Relaxed structures: Fm-3m LiF(100) on I-42d CuBS2(110)

8 cells of LiF(100) on 2 of CuBS2(110), with [01-1] along [1-11]; the film is strained by +1.9% and −1.2% in the plane and −0.1% along its normal. The learned potential PET-MAD placed the film on the substrate, for up to three pairs of terminations. DFT then relaxed up to 6 Å on each side of the interface, with the rest of the substrate held and the rest of the film rigid, and the same atoms of each slab alone.

The interface (22 B, 22 Cu, 72 F, 72 Li and 44 S atoms), relaxed in r2SCAN+rVV10:
232
Lattice="5.7163 0 0 -2.7754 11.0907 0 0 0 50.4" pbc="T T F"
S 1.771 0.598 6.67
S 0.383 6.143 6.67
S 4.419 3.592 7.295
S 3.031 9.137 7.295
Cu 2.413 2.559 7.458
Cu 1.025 8.105 7.458
B -0.969 5.457 7.6
B -2.356 11.002 7.6
Cu 2.653 0.029 8.698
S 4.896 0.784 8.696
Cu 1.266 5.575 8.698
S 3.508 6.33 8.696
B -0.667 2.723 8.893
B -2.055 8.269 8.893
S 1.162 3.327 9.117
S -0.226 8.872 9.117
S 4.027 3.298 10.469
S 2.64 8.843 10.469
B 2.168 2.778 10.666
Cu 4.332 5.52 10.669
B 0.781 8.323 10.666
Cu 2.944 11.065 10.669
S 2.088 0.84 10.82
S 0.7 6.385 10.82
S 1.391 3.612 12.229
S 0.003 9.158 12.229
B 2.858 0 12.415
Cu -0.694 2.773 12.415
B 1.47 5.545 12.415
Cu -2.082 8.318 12.415
S 4.714 0.547 12.6
S 3.326 6.092 12.6
S 1.856 0.547 13.987
S 0.468 6.092 13.987
B 0 0 14.173
Cu 2.164 2.773 14.173
B -1.388 5.545 14.173
Cu 0.777 8.318 14.173
S 4.249 3.612 14.359
S 2.861 9.158 14.359
S 4.943 0.84 15.746
S 3.555 6.385 15.746
Cu 2.858 0 15.932
B -0.694 2.773 15.932
Cu 1.47 5.545 15.932
B -2.082 8.318 15.932
S 1.162 3.319 16.118
S -0.226 8.865 16.118
S 4.02 3.319 17.505
S 2.632 8.865 17.505
Cu 0 0 17.691
B 2.164 2.773 17.691
Cu -1.388 5.545 17.691
B 0.777 8.318 17.691
S 2.085 0.84 17.877
S 0.697 6.385 17.877
S 1.391 3.612 19.263
S 0.003 9.158 19.263
B 2.858 0 19.449
Cu -0.694 2.773 19.449
B 1.47 5.545 19.449
Cu -2.082 8.318 19.449
S 4.714 0.547 19.635
S 3.326 6.092 19.635
S 1.855 0.543 21.042
S 0.469 6.084 21.046
Cu 2.176 2.777 21.201
B 4.322 5.53 21.197
Cu 0.794 8.319 21.195
B 2.935 11.077 21.199
S 4.26 3.6 21.388
S 2.876 9.148 21.39
S 3.543 6.38 22.749
S 4.938 0.832 22.759
B -0.643 2.764 22.963
B -2.028 8.31 22.963
Cu 2.781 0.173 23.161
S 1.19 3.388 23.162
Cu 1.393 5.724 23.192
S -0.189 8.929 23.154
B 2.346 2.368 24.225
B 0.962 7.919 24.236
Cu -1.18 5.351 24.449
Cu -2.553 10.895 24.469
S 4.065 3.15 24.561
S 2.69 8.688 24.567
S 2.021 0.887 25.163
S 0.589 6.449 25.175
Li 3.635 0.871 27.831
F 5.091 2.253 27.821
F -0.614 5.02 27.805
F 2.263 5.02 27.814
F -0.6 7.805 27.824
F 2.263 7.808 27.837
F -0.583 10.555 27.844
F 2.28 10.573 27.762
Li 0.776 0.873 27.873
F 2.227 2.274 27.85
Li 0.81 3.643 27.878
Li 3.676 3.637 27.878
Li 0.848 6.415 27.856
Li 3.682 6.42 27.865
Li -2.018 9.177 27.861
Li 0.837 9.182 27.884
F 0.779 0.866 29.82
F 3.646 0.864 29.813
Li 2.227 2.254 29.81
Li 5.08 2.253 29.805
F 0.805 3.645 29.825
F 3.671 3.643 29.827
Li -0.611 5.03 29.805
Li 2.249 5.026 29.805
F 0.827 6.412 29.816
F 3.686 6.413 29.82
Li -0.596 7.8 29.804
Li 2.265 7.8 29.809
F -2.02 9.189 29.822
F 0.848 9.189 29.824
Li -0.576 10.572 29.807
Li 2.282 10.574 29.802
Li 0.782 0.868 31.799
Li 3.643 0.868 31.797
F 2.225 2.254 31.8
F 5.082 2.254 31.802
Li 0.805 3.642 31.798
Li 3.665 3.642 31.799
F -0.612 5.03 31.803
F 2.246 5.028 31.801
Li 0.826 6.413 31.797
Li 3.685 6.414 31.799
F -0.593 7.801 31.799
F 2.265 7.8 31.802
Li -2.014 9.187 31.797
Li 0.846 9.187 31.799
F -0.573 10.574 31.801
F 2.285 10.573 31.802
F 0.784 0.869 33.784
F 3.643 0.869 33.784
Li 2.224 2.255 33.784
Li 5.082 2.255 33.784
F 0.805 3.642 33.784
F 3.663 3.642 33.784
Li -0.614 5.028 33.784
Li 2.244 5.028 33.784
F 0.826 6.414 33.784
F 3.684 6.414 33.784
Li -0.593 7.801 33.784
Li 2.265 7.801 33.784
F -2.012 9.187 33.784
F 0.847 9.187 33.784
Li -0.572 10.573 33.784
Li 2.286 10.573 33.784
Li 0.784 0.869 35.767
Li 3.643 0.869 35.767
F 2.224 2.255 35.767
F 5.082 2.255 35.767
Li 0.805 3.642 35.767
Li 3.663 3.642 35.767
F -0.614 5.028 35.767
F 2.244 5.028 35.767
Li 0.826 6.414 35.767
Li 3.684 6.414 35.767
F -0.593 7.801 35.767
F 2.265 7.801 35.767
Li -2.012 9.187 35.767
Li 0.847 9.187 35.767
F -0.572 10.573 35.767
F 2.286 10.573 35.767
F 0.784 0.869 37.749
F 3.643 0.869 37.749
Li 2.224 2.255 37.749
Li 5.082 2.255 37.749
F 0.805 3.642 37.749
F 3.663 3.642 37.749
Li -0.614 5.028 37.749
Li 2.244 5.028 37.749
F 0.826 6.414 37.749
F 3.684 6.414 37.749
Li -0.593 7.801 37.749
Li 2.265 7.801 37.749
F -2.012 9.187 37.749
F 0.847 9.187 37.749
Li -0.572 10.573 37.749
Li 2.286 10.573 37.749
Li 0.784 0.869 39.731
Li 3.643 0.869 39.731
F 2.224 2.255 39.731
F 5.082 2.255 39.731
Li 0.805 3.642 39.731
Li 3.663 3.642 39.731
F -0.614 5.028 39.731
F 2.244 5.028 39.731
Li 0.826 6.414 39.731
Li 3.684 6.414 39.731
F -0.593 7.801 39.731
F 2.265 7.801 39.731
Li -2.012 9.187 39.731
Li 0.847 9.187 39.731
F -0.572 10.573 39.731
F 2.286 10.573 39.731
F 0.786 0.868 41.716
F 3.645 0.868 41.716
Li 2.228 2.257 41.726
Li 5.086 2.257 41.726
F 0.807 3.641 41.716
F 3.665 3.641 41.716
Li -0.609 5.03 41.726
Li 2.249 5.03 41.726
F 0.828 6.414 41.716
F 3.686 6.414 41.716
Li -0.589 7.803 41.726
Li 2.27 7.803 41.726
F -2.01 9.186 41.716
F 0.849 9.186 41.716
Li -0.568 10.575 41.726
Li 2.29 10.575 41.726
Li 0.786 0.867 43.657
Li 3.644 0.867 43.657
F 2.228 2.255 43.738
F 5.086 2.255 43.738
Li 0.806 3.64 43.657
Li 3.664 3.64 43.657
F -0.609 5.028 43.738
F 2.249 5.028 43.738
Li 0.827 6.412 43.657
Li 3.685 6.412 43.657
F -0.589 7.8 43.738
F 2.27 7.8 43.738
Li -2.01 9.185 43.657
Li 0.848 9.185 43.657
F -0.568 10.573 43.738
F 2.29 10.573 43.738

The strained slab of Fm-3m LiF(100) alone (72 F and 72 Li atoms), relaxed in r2SCAN+rVV10:
144
Lattice="5.7163 0 0 -2.7754 11.0907 0 0 0 30.24" pbc="T T F"
Li 0.782 0.866 7.222
Li 3.642 0.867 7.223
F 2.226 2.256 7.163
F 5.084 2.255 7.163
Li 0.806 3.64 7.223
Li 3.664 3.639 7.223
F -0.611 5.027 7.164
F 2.247 5.028 7.164
Li 0.829 6.412 7.223
Li 3.685 6.412 7.223
F -0.592 7.801 7.163
F 2.267 7.8 7.163
Li -2.013 9.183 7.223
Li 0.844 9.186 7.223
F -0.571 10.573 7.163
F 2.287 10.574 7.164
F 0.785 0.869 9.171
F 3.643 0.87 9.171
Li 2.222 2.255 9.159
Li 5.081 2.256 9.16
F 0.807 3.642 9.171
F 3.665 3.642 9.171
Li -0.613 5.028 9.158
Li 2.245 5.028 9.159
F 0.828 6.415 9.171
F 3.686 6.415 9.172
Li -0.593 7.801 9.16
Li 2.264 7.801 9.161
F -2.011 9.187 9.171
F 0.847 9.188 9.171
Li -0.573 10.573 9.158
Li 2.286 10.573 9.159
Li 0.782 0.868 11.154
Li 3.64 0.871 11.154
F 2.225 2.256 11.154
F 5.082 2.256 11.154
Li 0.804 3.643 11.155
Li 3.662 3.642 11.154
F -0.612 5.029 11.154
F 2.246 5.029 11.155
Li 0.824 6.415 11.155
Li 3.683 6.414 11.154
F -0.592 7.802 11.155
F 2.266 7.802 11.154
Li -2.014 9.188 11.155
Li 0.844 9.188 11.155
F -0.572 10.574 11.155
F 2.287 10.575 11.154
F 0.784 0.871 13.14
F 3.642 0.871 13.14
Li 2.223 2.257 13.14
Li 5.082 2.257 13.14
F 0.805 3.643 13.14
F 3.663 3.643 13.14
Li -0.614 5.03 13.14
Li 2.244 5.03 13.14
F 0.825 6.416 13.14
F 3.683 6.416 13.14
Li -0.593 7.803 13.14
Li 2.265 7.803 13.14
F -2.012 9.189 13.14
F 0.846 9.189 13.14
Li -0.573 10.575 13.14
Li 2.286 10.575 13.14
Li 0.784 0.871 15.122
Li 3.642 0.871 15.122
F 2.223 2.257 15.122
F 5.082 2.257 15.122
Li 0.805 3.643 15.122
Li 3.663 3.643 15.122
F -0.614 5.03 15.122
F 2.244 5.03 15.122
Li 0.825 6.416 15.122
Li 3.683 6.416 15.122
F -0.593 7.803 15.122
F 2.265 7.803 15.122
Li -2.012 9.189 15.122
Li 0.846 9.189 15.122
F -0.573 10.575 15.122
F 2.286 10.575 15.122
F 0.784 0.871 17.105
F 3.642 0.871 17.105
Li 2.223 2.257 17.105
Li 5.082 2.257 17.105
F 0.805 3.643 17.105
F 3.663 3.643 17.105
Li -0.614 5.03 17.105
Li 2.244 5.03 17.105
F 0.825 6.416 17.105
F 3.683 6.416 17.105
Li -0.593 7.803 17.105
Li 2.265 7.803 17.105
F -2.012 9.189 17.105
F 0.846 9.189 17.105
Li -0.573 10.575 17.105
Li 2.286 10.575 17.105
Li 0.784 0.871 19.087
Li 3.642 0.871 19.087
F 2.223 2.257 19.087
F 5.082 2.257 19.087
Li 0.805 3.643 19.087
Li 3.663 3.643 19.087
F -0.614 5.03 19.087
F 2.244 5.03 19.087
Li 0.825 6.416 19.087
Li 3.683 6.416 19.087
F -0.593 7.803 19.087
F 2.265 7.803 19.087
Li -2.012 9.189 19.087
Li 0.846 9.189 19.087
F -0.573 10.575 19.087
F 2.286 10.575 19.087
F 0.786 0.87 21.072
F 3.644 0.87 21.072
Li 2.228 2.259 21.082
Li 5.086 2.259 21.082
F 0.807 3.643 21.072
F 3.665 3.643 21.072
Li -0.61 5.032 21.082
Li 2.248 5.032 21.082
F 0.828 6.416 21.072
F 3.686 6.416 21.072
Li -0.589 7.805 21.082
Li 2.269 7.805 21.082
F -2.01 9.188 21.072
F 0.848 9.188 21.072
Li -0.568 10.577 21.082
Li 2.29 10.577 21.082
Li 0.785 0.869 23.012
Li 3.643 0.869 23.012
Li 0.806 3.642 23.012
Li 3.664 3.642 23.012
Li 0.827 6.414 23.012
Li 3.685 6.414 23.012
Li -2.011 9.187 23.012
Li 0.847 9.187 23.012
F 2.228 2.257 23.094
F 5.086 2.257 23.094
F -0.61 5.03 23.094
F 2.248 5.03 23.094
F -0.589 7.802 23.094
F 2.269 7.802 23.094
F -0.568 10.575 23.094
F 2.29 10.575 23.094
